Relaxed structures from a DFT study of interstitial O in amorphous In-Ga oxide (In:Ga = 3:1)

They can include metastable forms and reference structures, such as a clean host or a free molecule. Learned potentials proposed many of the starting structures, and made any amorphous part.

A periodic cell (Ga18In54O109), relaxed in r2SCAN:
181
Lattice="13.272 0 0 0 13.272 0 0 0 13.272" pbc="T T T"
O 7.965 12.842 0.009
O 8.699 7.372 0.081
O 5.894 2.391 0.318
O 8.575 4.781 0.3
O 9.143 9.905 0.325
O 5.181 12.901 0.265
O 3.329 2.312 0.397
O 3.749 5.178 0.408
O 11.511 2.69 0.501
O 1.131 6.986 0.454
O 3.46 10.345 0.684
In 12.162 0.529 0.848
O 5.937 7.287 0.799
Ga 12.713 10.692 0.987
Ga 7.441 6.15 1.128
In 9.512 11.807 1.051
In 12.769 4.229 1.188
O 11.368 5.799 1.248
In 12.573 7.604 1.261
O 6.217 10.451 1.286
In 6.898 0.774 1.387
In 9.686 2.791 1.488
O 1.534 4.036 1.495
In 4.688 3.693 1.685
Ga 9.106 8.619 1.654
In 1.877 1.793 1.785
In 4.218 11.93 1.912
O 6.486 4.755 2.011
In 2.321 6.004 2.031
In 4.969 8.85 1.984
O 11.332 11.318 2.033
O 0.048 9.445 2.219
O 10.813 8.184 2.329
O 0.222 0.684 2.467
O 10.655 1.067 2.472
O 8.479 6.883 2.599
O 3.171 7.913 2.59
O 8.031 2.042 2.679
Ga 10.237 6.13 2.704
O 8.342 12.384 2.694
O 9.598 4.367 2.909
O 5.699 13.235 2.945
O 3.381 2.655 3.024
O 2.845 13.212 2.971
O 12.412 3.681 3.129
O 0.501 6.67 3.117
O 8.241 9.4 3.148
O 3.792 5.294 3.424
In 6.892 11.053 3.372
In 7.692 3.961 3.526
O 4.804 10.604 3.509
O 5.922 7.887 3.695
In 11.633 10.048 3.699
In 1.515 8.62 3.759
In 12.153 1.804 3.863
In 9.12 0.484 4.038
O 1.974 10.682 4.006
In 4.356 1.083 4.126
In 1.043 12.642 4.061
O 5.324 3.117 4.22
Ga 7.706 7.903 4.206
In 12.926 5.144 4.457
O 10.917 6.193 4.465
Ga 3.434 3.856 4.631
In 4.461 6.857 4.729
O 12.519 11.748 4.781
O 6.305 3.838 5.032
O 1.584 4.335 4.998
O 0.433 1.099 5.067
O 13.118 9.073 5.101
O 10.766 1.059 5.209
O 7.982 6.181 5.219
O 10.4 9.293 5.161
In 3.609 11.254 5.173
O 7.701 1.137 5.415
O 2.634 7.666 5.483
O 9.713 11.989 5.474
Ga 9.644 5.391 5.609
O 7.087 11.113 5.594
O 3.196 2.226 5.654
O 9.185 3.647 5.688
O 4.602 13.046 5.776
O 7.958 8.724 5.921
O 12.26 3.542 5.965
In 11.558 7.797 6.002
Ga 9.043 10.329 6.014
Ga 11.352 12.624 6.116
O 3.942 5.106 6.184
Ga 0.285 10.538 6.228
In 1.04 2.602 6.292
O 13.102 6.343 6.257
O 1.65 11.887 6.267
In 6.668 12.992 6.442
In 1.918 5.817 6.52
O 5.53 7.41 6.544
O 4.286 10.036 6.619
In 7.415 2.882 6.661
In 10.57 2.367 6.883
Ga 7.071 6.447 6.871
In 6.25 9.435 6.884
O 10.411 6.14 7.11
O 12.197 11.274 7.294
In 3.01 8.697 7.449
In 3.92 1.352 7.466
O 6.651 4.716 7.546
O 11.581 0.603 7.553
O 6.005 1.584 7.591
In 12.293 4.942 7.716
O 1.124 9.628 7.712
O 1.052 4.2 7.8
Ga 4.795 4.665 7.83
O 9.337 10.419 7.915
O 1.747 1.413 7.959
O 11.404 8.546 7.992
O 8.761 2.256 8.185
O 1.969 6.986 8.218
In 1.571 12.599 8.198
O 3.866 3.233 8.448
O 7.804 7.146 8.398
O 7.057 12.58 8.452
O 3.613 12.766 8.55
O 11.145 3.492 8.559
Ga 11.159 10.372 8.551
O 6.097 10.127 8.85
In 9.872 7.156 8.941
In 0.177 8.124 8.876
O 4.87 5.83 9.264
O 12.24 6.368 9.305
In 1.96 3.148 9.386
O 3.792 8.581 9.402
In 7.175 1.357 9.457
In 8.617 11.577 9.546
In 5.26 12.026 9.509
In 11.732 0.397 9.563
O 10.791 11.754 9.806
In 9.599 3.541 9.91
In 6.848 6.034 10.041
In 3.081 6.656 10.03
O 0.432 12.566 9.995
O 12.399 9.606 10.107
O 0.092 1.97 10.223
Ga 5.333 9.114 10.204
O 8.972 5.744 10.387
O 8.484 0.131 10.537
O 7.587 3.207 10.47
O 5.6 0.524 10.644
O 9.843 8.562 10.611
O 2.019 4.913 10.665
O 1.087 7.54 10.764
O 10.623 1.624 10.87
O 6.495 7.956 11.015
O 2.808 2.273 11.123
In 13.15 5.831 11.116
O 7.66 10.672 11.185
O 11.049 4.43 11.291
O 4.883 10.72 11.275
In 1.361 0.734 11.432
In 0.029 11.016 11.363
Ga 11.457 8.692 11.46
O 1.907 10.165 11.597
In 12.18 2.757 11.768
O 6.15 5.276 11.947
O 3.779 7.441 11.934
In 8.203 8.825 11.91
O 2.951 12.855 11.977
Ga 9.319 0.654 12.053
In 4.431 1.171 12.242
O 11.731 7.052 12.223
Ga 3.321 11.112 12.285
In 9.973 5.835 12.401
In 7.252 3.531 12.489
O 0.217 4.328 12.463
In 1.998 8.343 12.502
In 2.317 3.885 12.585
In 6.496 11.459 12.712
Ga 4.955 6.368 12.816
O 12.381 9.532 12.838
O 8.708 2.085 13.048
O 10.644 12.975 12.968
O 0.511 1.573 13.121
O 0.078 12.055 13.222

A periodic cell (Ga18In54O109), relaxed in HSE06:
181
Lattice="13.272 0 0 0 13.272 0 0 0 13.272" pbc="T T T"
O 7.953 12.84 0.037
O 8.689 7.398 0.07
O 5.177 12.894 0.237
O 5.882 2.395 0.282
O 8.546 4.823 0.255
O 9.146 9.919 0.331
O 3.313 2.299 0.388
O 3.735 5.16 0.409
O 11.521 2.671 0.502
O 1.126 6.994 0.482
O 3.503 10.404 0.72
O 5.909 7.277 0.8
In 12.18 0.513 0.852
Ga 12.671 10.651 0.987
Ga 7.428 6.162 1.109
In 9.498 11.81 1.075
In 12.761 4.213 1.18
O 11.41 5.798 1.271
O 6.243 10.433 1.291
In 6.887 0.799 1.362
In 12.604 7.583 1.361
In 9.709 2.732 1.496
O 1.522 4.046 1.473
In 4.677 3.674 1.648
Ga 9.115 8.613 1.641
In 1.875 1.809 1.794
In 4.238 11.976 1.927
O 6.469 4.734 1.97
In 2.324 6.011 2.044
In 4.96 8.87 1.984
O 11.308 11.279 2.047
O 10.802 8.152 2.327
O 0.033 9.451 2.257
O 0.235 0.685 2.468
O 10.673 1.051 2.493
O 8.467 6.857 2.588
O 3.159 7.94 2.585
O 8.039 2.021 2.665
Ga 10.231 6.118 2.692
O 8.346 12.362 2.729
O 5.676 0.039 2.903
O 9.593 4.345 2.858
O 3.384 2.683 3.013
O 2.847 13.228 2.993
O 12.444 3.66 3.13
O 0.518 6.673 3.141
O 8.246 9.372 3.141
O 3.777 5.33 3.443
In 6.916 11.018 3.378
In 7.69 3.949 3.455
O 4.83 10.65 3.509
O 5.908 7.902 3.694
In 11.648 10.075 3.739
In 1.528 8.642 3.783
In 12.165 1.793 3.87
O 1.987 10.7 4.045
In 9.129 0.465 4.053
In 4.351 1.111 4.122
In 1.054 12.651 4.078
O 5.328 3.135 4.232
Ga 7.697 7.895 4.202
In 12.924 5.128 4.457
O 10.917 6.167 4.454
Ga 3.442 3.879 4.632
In 4.452 6.881 4.737
O 12.534 11.767 4.794
O 6.346 3.805 4.98
O 1.587 4.343 5.008
O 0.457 1.115 5.061
O 13.128 9.088 5.121
O 10.776 1.055 5.214
O 7.994 6.203 5.228
O 10.419 9.286 5.174
In 3.631 11.272 5.177
O 7.728 1.122 5.429
O 2.631 7.669 5.491
O 9.73 11.973 5.475
Ga 9.644 5.4 5.614
O 7.076 11.132 5.598
O 3.21 2.242 5.651
O 9.203 3.656 5.707
O 4.613 13.062 5.756
O 7.944 8.755 5.905
O 12.276 3.535 5.973
In 11.569 7.795 6.012
Ga 9.053 10.323 6.028
Ga 11.353 12.62 6.13
O 3.937 5.119 6.191
O 13.098 6.333 6.247
In 1.054 2.614 6.289
Ga 0.293 10.542 6.262
O 1.647 11.885 6.315
In 6.668 13 6.446
In 1.914 5.823 6.519
O 5.542 7.418 6.527
In 7.431 2.88 6.643
O 4.272 10.003 6.582
In 10.574 2.364 6.883
Ga 7.062 6.44 6.864
In 6.241 9.448 6.87
O 10.417 6.161 7.106
O 12.178 11.258 7.294
In 3.938 1.377 7.458
O 6.642 4.707 7.504
In 2.999 8.702 7.46
O 11.563 0.597 7.566
O 6.016 1.593 7.578
In 12.298 4.933 7.706
O 1.114 9.595 7.725
O 1.056 4.197 7.801
Ga 4.802 4.669 7.824
O 9.33 10.423 7.929
O 1.765 1.435 7.958
O 11.399 8.537 8.011
O 8.755 2.258 8.181
O 1.979 6.981 8.216
In 1.604 12.637 8.218
O 3.872 3.242 8.447
O 7.794 7.142 8.386
O 11.122 3.511 8.539
O 7.061 12.594 8.456
O 3.641 12.788 8.525
Ga 11.151 10.367 8.56
O 6.056 10.154 8.825
In 9.848 7.168 8.927
In 0.172 8.108 8.882
O 4.884 5.835 9.253
O 12.276 6.34 9.29
In 1.976 3.158 9.383
O 3.796 8.571 9.402
In 7.179 1.363 9.453
In 5.266 12.054 9.516
In 11.742 0.379 9.566
In 8.619 11.599 9.553
O 10.783 11.756 9.8
In 9.592 3.53 9.895
In 3.091 6.644 10.017
O 0.452 12.544 9.998
In 6.839 6.088 10.053
O 12.408 9.603 10.124
O 0.074 1.943 10.232
Ga 5.329 9.144 10.193
O 8.959 5.761 10.361
O 7.61 3.184 10.483
O 8.457 0.134 10.562
O 5.576 0.562 10.616
O 9.849 8.559 10.612
O 2.031 4.909 10.67
O 1.079 7.518 10.755
O 10.628 1.589 10.869
O 6.505 7.999 11.001
O 2.785 2.275 11.123
In 13.146 5.815 11.105
O 7.654 10.687 11.186
O 10.993 4.385 11.298
O 4.882 10.738 11.271
In 1.352 0.738 11.433
In 0.062 10.99 11.371
Ga 11.467 8.667 11.462
O 1.921 10.145 11.662
In 12.156 2.742 11.762
O 6.136 5.284 11.927
O 3.756 7.407 11.93
In 8.219 8.853 11.903
O 2.937 12.85 11.952
Ga 9.315 0.661 12.063
In 4.415 1.16 12.228
O 11.703 7.004 12.165
Ga 3.336 11.12 12.312
O 0.199 4.308 12.439
In 9.941 5.843 12.353
In 7.252 3.542 12.48
In 1.974 8.296 12.48
In 2.299 3.876 12.584
In 6.503 11.45 12.733
Ga 4.938 6.35 12.82
O 12.399 9.478 12.848
O 10.619 12.997 13.02
O 0.508 1.548 13.124
O 8.699 2.091 13.063
O 0.029 12.015 13.22

A periodic cell (Ga18In54O109, charge -1, net moment 1 μB), relaxed in r2SCAN:
181
Lattice="13.272 0 0 0 13.272 0 0 0 13.272" pbc="T T T"
O 5.85 2.332 0.044
O 8.705 7.388 0.129
O 7.877 12.84 0.232
O 8.617 4.796 0.268
O 5.009 12.869 0.29
O 3.289 2.345 0.426
O 3.733 5.183 0.43
O 9.04 9.935 0.408
O 11.539 2.679 0.511
O 1.075 7.024 0.457
O 3.12 10.353 0.55
In 12.2 0.378 0.847
O 5.988 7.221 0.841
Ga 12.867 10.678 0.932
In 9.533 11.82 1.101
In 12.689 4.294 1.176
Ga 7.47 6.067 1.17
O 5.98 10.365 1.213
In 6.61 0.808 1.417
In 9.709 2.58 1.446
O 11.287 5.833 1.379
In 12.526 7.62 1.356
O 1.46 4.098 1.466
In 1.696 1.937 1.687
In 4.62 3.592 1.651
Ga 9.107 8.57 1.689
O 6.492 4.622 1.857
O 11.516 11.438 1.913
In 4.246 11.616 1.892
In 2.312 6.003 2.004
In 5.113 8.611 2.183
O 0.192 9.443 2.165
O 10.861 8.518 2.299
O 0.333 0.569 2.447
O 10.777 0.931 2.43
O 8.196 1.634 2.568
O 8.552 6.758 2.64
O 3.153 7.853 2.564
Ga 10.076 5.699 2.766
O 5.653 2.241 2.851
O 9.382 4.027 2.947
O 7.902 9.159 3.026
O 8.754 11.908 3.025
O 5.82 12.804 2.96
O 12.362 3.688 3.129
O 3.023 2.399 3.173
O 0.481 6.604 3.15
In 7.378 3.43 3.376
In 6.903 10.998 3.394
O 3.055 12.7 3.394
O 3.701 5.07 3.463
In 11.611 10.132 3.625
O 4.809 10.298 3.58
In 12.171 1.756 3.784
O 5.887 7.464 3.772
In 1.489 8.501 3.812
In 4.489 0.979 4.035
In 9.149 0.356 4.094
In 1.081 12.71 4.171
Ga 7.649 7.758 4.255
In 12.855 5.13 4.508
O 10.8 6.095 4.46
O 1.787 10.451 4.493
Ga 3.117 3.667 4.566
O 12.495 11.845 4.707
In 4.424 6.588 4.884
O 0.533 1.293 4.983
O 12.963 9.038 5.02
O 6.332 4.078 5.056
O 10.299 9.409 5.097
In 3.636 11.287 5.122
O 10.791 1.087 5.191
O 1.448 4.186 5.199
O 7.644 1.241 5.316
O 7.904 6.16 5.36
O 2.595 7.54 5.492
O 4.037 2.429 5.561
O 7.138 11.135 5.633
Ga 9.556 5.378 5.691
O 9.152 3.648 5.82
O 9.681 12.127 5.815
O 4.686 13.043 5.804
In 11.452 7.863 5.947
O 7.89 8.713 5.904
O 12.085 3.651 6.024
Ga 8.998 10.376 6.057
Ga 0.436 10.511 6.088
Ga 11.438 12.649 6.141
O 13.018 6.367 6.276
O 1.611 12.09 6.274
O 3.825 5.149 6.371
In 6.731 13.057 6.44
In 0.574 2.58 6.549
In 1.814 5.776 6.631
O 5.428 7.461 6.647
In 7.334 2.98 6.683
O 4.263 10.119 6.662
In 10.487 2.366 6.889
In 6.218 9.484 6.892
Ga 6.989 6.521 6.968
O 10.324 6.233 7.143
O 12.272 11.257 7.214
In 3.974 1.423 7.408
In 3.069 8.643 7.401
O 11.894 0.761 7.462
O 6.053 1.619 7.646
O 1.175 9.605 7.603
O 6.603 4.793 7.679
In 12.145 5.075 7.811
O 1.795 1.517 7.881
O 0.876 4.24 7.936
Ga 4.738 4.716 7.947
O 11.408 8.569 7.95
O 9.303 10.279 7.968
O 8.743 2.22 8.182
In 1.586 12.692 8.195
O 1.947 7.017 8.278
O 7.087 12.597 8.437
O 3.865 3.236 8.526
O 7.71 7.288 8.459
Ga 11.175 10.412 8.462
O 3.616 12.876 8.544
O 11.106 3.501 8.574
In 9.774 7.335 8.933
In 0.193 8.19 8.866
O 6.132 10.174 8.868
In 1.963 3.217 9.416
O 4.81 5.869 9.384
O 12.233 6.47 9.398
O 3.834 8.625 9.386
In 11.764 0.459 9.488
In 7.188 1.357 9.486
In 8.594 11.55 9.537
In 5.248 12.059 9.466
O 10.761 11.861 9.619
In 9.559 3.583 9.907
O 0.41 12.622 9.947
In 6.811 6.083 10.076
In 3.051 6.789 10.122
O 12.342 9.654 10.052
O 0.096 2.027 10.213
Ga 5.354 9.168 10.22
O 8.948 5.816 10.345
O 7.568 3.247 10.439
O 8.432 0.084 10.596
O 5.609 0.504 10.636
O 2.014 4.996 10.698
O 9.83 8.593 10.689
O 10.64 1.606 10.822
O 1.091 7.668 10.838
O 6.476 8.003 11.077
O 2.767 2.337 11.16
In 13.213 5.948 11.188
O 7.662 10.703 11.224
O 10.973 4.428 11.303
O 4.884 10.773 11.267
In 0.075 11.016 11.275
In 1.32 0.769 11.421
O 1.944 10.177 11.395
Ga 11.484 8.7 11.459
In 12.137 2.786 11.76
O 2.949 12.907 11.782
Ga 9.357 0.668 12.012
O 6.147 5.306 11.959
O 3.754 7.494 12.041
In 8.177 8.869 11.995
In 4.399 1.192 12.184
Ga 3.27 11.178 12.179
In 9.926 5.895 12.342
O 11.708 7.078 12.303
In 7.263 3.56 12.475
O 0.174 4.354 12.455
In 2.308 3.954 12.573
In 2.03 8.516 12.667
In 6.468 11.506 12.73
Ga 4.957 6.383 12.844
O 12.457 9.585 12.758
O 8.77 2.133 12.926
O 10.612 12.954 12.943
O 0.465 1.57 13.117
O 0.17 12.066 13.123

A periodic cell (Ga18In54O109, charge -1, net moment 1 μB), relaxed in HSE06:
181
Lattice="13.272 0 0 0 13.272 0 0 0 13.272" pbc="T T T"
O 5.851 2.318 0.045
O 8.715 7.413 0.111
O 8.585 4.839 0.211
O 7.854 12.82 0.247
O 5.003 12.853 0.274
O 3.277 2.336 0.409
O 3.725 5.16 0.443
O 9.031 9.948 0.415
O 11.542 2.675 0.495
O 1.081 7.055 0.479
O 3.142 10.373 0.561
O 5.975 7.211 0.841
In 12.221 0.373 0.858
Ga 12.809 10.65 0.939
In 9.52 11.824 1.115
In 12.678 4.274 1.166
Ga 7.47 6.077 1.151
O 5.977 10.35 1.221
In 6.616 0.793 1.419
O 1.446 4.11 1.441
O 11.33 5.838 1.408
In 12.561 7.602 1.45
In 9.734 2.518 1.451
In 4.622 3.554 1.629
In 1.697 1.952 1.691
Ga 9.117 8.575 1.683
O 6.482 4.615 1.823
O 11.482 11.408 1.944
In 4.25 11.62 1.896
In 2.317 6.005 2.012
In 5.111 8.611 2.182
O 0.184 9.449 2.184
O 10.867 8.516 2.305
O 10.811 0.928 2.441
O 0.353 0.582 2.462
O 8.205 1.614 2.578
O 8.555 6.753 2.617
O 3.155 7.858 2.577
O 5.663 2.23 2.849
Ga 10.076 5.696 2.753
O 9.382 4.019 2.882
O 5.801 12.801 2.944
O 7.923 9.165 3.034
O 8.717 11.937 3.017
O 3.059 2.456 3.128
O 12.399 3.668 3.131
O 0.5 6.613 3.169
In 7.392 3.43 3.302
In 6.898 10.999 3.399
O 3.049 12.711 3.406
O 3.694 5.112 3.48
O 4.811 10.307 3.573
In 11.612 10.122 3.652
In 12.182 1.75 3.803
O 5.886 7.483 3.774
In 1.503 8.521 3.829
In 4.476 0.983 4.028
In 9.151 0.343 4.118
In 1.084 12.708 4.196
Ga 7.649 7.772 4.259
O 10.807 6.066 4.448
In 12.851 5.122 4.505
O 1.797 10.464 4.515
Ga 3.134 3.696 4.561
O 12.507 11.836 4.724
In 4.408 6.628 4.88
O 0.534 1.285 5.002
O 6.368 4.009 5.012
O 12.973 9.038 5.033
O 10.315 9.386 5.124
In 3.65 11.289 5.113
O 10.796 1.081 5.194
O 1.458 4.209 5.187
O 7.669 1.208 5.35
O 7.932 6.186 5.354
O 2.592 7.556 5.504
O 3.946 2.388 5.553
O 7.125 11.144 5.634
Ga 9.567 5.388 5.695
O 9.179 3.656 5.836
O 9.692 12.097 5.777
O 4.694 13.039 5.784
O 7.877 8.741 5.903
O 12.121 3.632 6.034
In 11.476 7.864 5.979
Ga 8.998 10.366 6.064
Ga 0.426 10.515 6.112
Ga 11.429 12.63 6.151
O 3.827 5.155 6.347
O 13.019 6.353 6.267
O 1.584 12.084 6.315
In 6.716 13.047 6.449
In 0.644 2.616 6.517
In 1.821 5.793 6.626
O 5.44 7.461 6.623
O 4.252 10.091 6.63
In 7.371 2.953 6.674
In 10.511 2.363 6.895
Ga 6.984 6.507 6.946
In 6.205 9.487 6.883
O 10.341 6.241 7.144
O 12.242 11.227 7.217
In 3.984 1.44 7.413
In 3.053 8.661 7.418
O 11.82 0.716 7.492
O 6.057 1.626 7.637
O 6.596 4.77 7.604
O 1.155 9.573 7.609
In 12.165 5.065 7.809
O 1.797 1.536 7.887
O 0.904 4.246 7.926
Ga 4.748 4.717 7.92
O 11.386 8.55 7.984
O 9.297 10.304 7.978
O 8.75 2.223 8.186
In 1.602 12.73 8.212
O 1.971 7.015 8.277
O 7.691 7.277 8.439
O 7.089 12.609 8.447
O 3.861 3.252 8.51
Ga 11.167 10.397 8.482
O 3.63 12.889 8.524
O 11.091 3.523 8.562
O 6.092 10.201 8.843
In 9.735 7.35 8.91
In 0.205 8.176 8.885
In 1.973 3.23 9.418
O 4.832 5.873 9.353
O 12.318 6.435 9.389
O 3.842 8.619 9.39
In 11.764 0.421 9.505
In 7.191 1.361 9.483
In 5.25 12.086 9.473
In 8.597 11.571 9.55
O 10.761 11.833 9.655
In 9.541 3.589 9.88
O 0.418 12.616 9.958
In 6.798 6.135 10.092
In 3.078 6.78 10.114
O 12.364 9.642 10.061
O 0.095 2.026 10.226
Ga 5.355 9.2 10.213
O 8.93 5.834 10.31
O 7.583 3.221 10.454
O 8.427 0.094 10.608
O 5.588 0.539 10.612
O 2.039 4.998 10.711
O 9.83 8.587 10.678
O 10.66 1.571 10.827
O 1.125 7.667 10.84
O 6.492 8.044 11.06
O 2.761 2.345 11.155
In 13.253 5.963 11.196
O 7.648 10.712 11.221
O 10.895 4.381 11.311
O 4.876 10.794 11.26
In 0.074 11.008 11.292
In 1.317 0.79 11.427
Ga 11.486 8.681 11.448
O 1.939 10.184 11.44
In 12.118 2.794 11.742
O 2.933 12.918 11.779
O 6.126 5.301 11.939
Ga 9.367 0.684 12.013
O 3.753 7.464 12.045
In 8.197 8.893 11.989
In 4.397 1.183 12.183
O 11.698 7.042 12.245
Ga 3.273 11.198 12.196
In 9.902 5.909 12.289
O 0.159 4.351 12.434
In 7.258 3.555 12.473
In 2.297 3.946 12.574
In 2.047 8.504 12.657
O 12.422 9.585 12.749
In 6.466 11.485 12.75
Ga 4.945 6.352 12.861
O 8.756 2.124 12.953
O 10.592 12.985 12.996
O 0.473 1.555 13.134
O 0.127 12.042 13.143

A periodic cell (Ga18In54O109, charge -2), relaxed in r2SCAN:
181
Lattice="13.272 0 0 0 13.272 0 0 0 13.272" pbc="T T T"
O 5.825 2.323 0.011
O 8.704 7.383 0.114
O 7.882 12.825 0.209
O 8.603 4.796 0.265
O 5.014 12.85 0.258
O 3.252 2.307 0.419
O 3.727 5.162 0.424
O 9.054 9.925 0.381
O 11.484 2.702 0.511
O 1.075 7.017 0.451
O 3.138 10.37 0.562
O 5.983 7.194 0.844
In 12.191 0.415 0.876
Ga 12.861 10.695 0.936
In 9.543 11.805 1.085
In 12.67 4.288 1.165
Ga 7.46 6.04 1.197
O 5.995 10.345 1.21
In 6.622 0.791 1.41
O 11.279 5.837 1.382
In 12.543 7.612 1.383
In 9.665 2.607 1.482
O 1.443 4.118 1.462
In 4.618 3.553 1.627
Ga 9.119 8.565 1.67
In 1.714 1.976 1.76
O 6.481 4.586 1.861
O 11.521 11.455 1.931
In 4.259 11.639 1.9
In 2.325 6.002 2.019
In 5.105 8.62 2.161
O 0.203 9.457 2.155
O 10.875 8.533 2.284
O 0.34 0.605 2.471
O 10.783 0.966 2.455
O 3.139 7.89 2.508
O 8.177 1.641 2.595
O 8.562 6.774 2.622
O 5.629 2.139 2.772
Ga 10.067 5.686 2.77
O 9.319 4.046 2.972
O 7.967 9.188 3.038
O 8.755 11.912 2.993
O 5.822 12.775 2.953
O 3.124 2.604 3.135
O 12.353 3.699 3.122
O 0.487 6.639 3.143
In 6.909 10.998 3.4
O 3.046 12.773 3.373
In 7.282 3.409 3.471
O 3.76 5.191 3.475
In 11.608 10.127 3.633
O 4.791 10.303 3.572
In 12.16 1.792 3.839
O 5.929 7.533 3.766
In 1.512 8.536 3.794
In 9.17 0.347 4.074
In 4.429 1.051 4.059
In 1.076 12.697 4.17
Ga 7.698 7.787 4.257
O 10.827 6.093 4.447
In 12.867 5.14 4.497
O 1.806 10.492 4.461
Ga 3.287 3.803 4.65
O 12.506 11.808 4.737
In 4.484 6.642 4.888
O 0.487 1.231 5.022
O 12.991 9.038 5.02
O 6.132 3.77 5.086
O 1.51 4.324 5.091
O 10.314 9.369 5.101
In 3.653 11.321 5.114
O 10.8 1.055 5.207
O 7.735 1.189 5.35
O 7.97 6.214 5.356
O 2.643 7.591 5.488
O 7.122 11.135 5.628
O 3.377 2.24 5.65
Ga 9.582 5.376 5.684
O 9.218 3.646 5.838
O 9.695 12.073 5.757
O 4.706 13.083 5.771
O 7.903 8.741 5.915
O 12.221 3.587 6.011
In 11.477 7.85 5.958
Ga 9.009 10.357 6.057
Ga 0.419 10.524 6.092
Ga 11.417 12.628 6.161
O 3.852 5.098 6.306
O 13.039 6.376 6.271
O 1.613 12.078 6.292
In 0.916 2.644 6.394
In 6.744 13.058 6.432
In 7.325 2.999 6.609
In 1.846 5.842 6.59
O 5.458 7.454 6.649
O 4.275 10.134 6.646
In 10.537 2.355 6.897
In 6.227 9.492 6.89
Ga 7.031 6.515 6.951
O 10.373 6.205 7.141
O 12.264 11.237 7.238
In 3.067 8.692 7.419
O 11.744 0.669 7.528
In 3.969 1.39 7.466
O 6.042 1.612 7.613
O 1.163 9.606 7.607
O 6.632 4.817 7.713
In 12.216 5.012 7.774
O 0.986 4.257 7.875
Ga 4.763 4.7 7.921
O 1.763 1.508 7.974
O 11.405 8.558 7.963
O 9.315 10.306 7.971
O 8.729 2.261 8.173
In 1.554 12.693 8.212
O 1.971 7.035 8.264
O 7.736 7.298 8.444
O 7.092 12.594 8.434
O 3.881 3.239 8.529
Ga 11.176 10.399 8.494
O 3.605 12.814 8.518
O 11.138 3.492 8.58
In 9.798 7.296 8.924
In 0.194 8.172 8.863
O 6.126 10.171 8.866
O 4.792 5.88 9.342
In 1.958 3.209 9.417
O 12.277 6.424 9.366
O 3.823 8.639 9.4
In 11.734 0.439 9.544
In 7.188 1.375 9.453
In 8.597 11.558 9.547
In 5.253 12.059 9.464
O 10.764 11.813 9.703
In 9.547 3.585 9.871
In 6.805 6.064 10.034
O 0.395 12.616 9.973
In 3.051 6.782 10.118
O 12.36 9.629 10.059
Ga 5.355 9.168 10.222
O 0.057 2.009 10.253
O 8.94 5.809 10.332
O 7.561 3.249 10.441
O 8.402 0.088 10.605
O 5.573 0.54 10.579
O 2.008 4.989 10.7
O 9.836 8.578 10.673
O 10.59 1.614 10.837
O 1.103 7.662 10.834
O 6.475 7.988 11.057
O 2.744 2.332 11.16
In 13.215 5.946 11.183
O 7.654 10.685 11.215
O 10.952 4.433 11.29
O 4.882 10.772 11.267
In 0.064 11.013 11.287
O 1.936 10.177 11.426
In 1.29 0.772 11.469
Ga 11.477 8.7 11.465
In 12.095 2.789 11.768
O 2.935 12.906 11.758
O 6.128 5.295 11.924
Ga 9.317 0.669 12.037
O 3.761 7.485 12.042
In 8.179 8.848 11.972
In 4.388 1.184 12.167
Ga 3.272 11.188 12.19
In 9.916 5.892 12.338
O 11.709 7.073 12.291
O 0.155 4.351 12.448
In 7.247 3.558 12.47
In 2.284 3.937 12.58
In 2.041 8.507 12.675
In 6.472 11.478 12.733
Ga 4.955 6.358 12.841
O 12.425 9.612 12.76
O 8.725 2.121 12.966
O 10.61 12.979 12.957
O 0.164 12.088 13.131
O 0.446 1.604 13.158
